Relaxed surfaces of Cu3I2Cl (C2/m)

Miller indices refer to the conventional cell with roughly a = 6.9 Å, b = 12.0 Å, c = 7.5 Å, beta = 87.4°. A slab's termination, or an adsorbate's site, needn't be the most stable one. Unless it was free, the lattice is the bulk crystal's, which may come from another functional.

A (001) slab with CO added as an adsorbate (1 C, 2 Cl, 6 Cu, 4 I and 1 O atoms), relaxed in r2SCAN with the first 6 atoms held:
14
Lattice="6.9401 0 0 3.4425 6.0261 0 0 0 18.2196" pbc="T T F"
I 1.22 1.975 5.877
I 8.062 5.946 5.877
Cl 4.628 3.984 6.398
Cu 5.821 1.928 6.997
Cu 2.308 4.005 7.237
Cu 5.76 6.008 7.237
Cu 1.186 1.959 8.438
Cu 8.089 5.967 8.439
Cl 5.829 1.91 9.355
I 2.286 3.945 9.829
I 5.818 5.994 9.83
Cu 4.815 3.654 10.534
C 4.94 3.397 12.325
O 4.994 3.256 13.45

A (001) slab with CO added as an adsorbate (1 C, 2 Cl, 6 Cu, 4 I and 1 O atoms), relaxed in r2SCAN with the first 6 atoms held:
14
Lattice="6.9401 0 0 3.4425 6.0261 0 0 0 18.2196" pbc="T T F"
I 1.22 1.975 5.877
I 8.062 5.946 5.877
Cl 4.628 3.984 6.398
Cu 5.821 1.928 6.997
Cu 2.308 4.005 7.237
Cu 5.76 6.008 7.237
Cu 4.617 0.023 8.479
Cu 8.072 2.027 8.479
Cu 4.567 4.093 8.721
Cl 5.754 2.044 9.325
I 2.318 0.083 9.841
I 9.162 4.055 9.839
C 2.616 4.089 13.749
O 8.521 4.175 14.186

A (001) slab (2 Cl, 6 Cu and 4 I atoms), relaxed in r2SCAN with the first 6 atoms held:
12
Lattice="6.9401 0 0 3.4425 6.0261 0 0 0 18.2196" pbc="T T F"
I 1.22 1.975 5.877
I 8.062 5.946 5.877
Cl 4.628 3.984 6.398
Cu 5.821 1.928 6.997
Cu 2.308 4.005 7.237
Cu 5.76 6.008 7.237
Cu 4.617 0.023 8.479
Cu 8.072 2.029 8.48
Cu 4.567 4.09 8.72
Cl 5.754 2.043 9.327
I 2.318 0.081 9.842
I 9.163 4.054 9.842
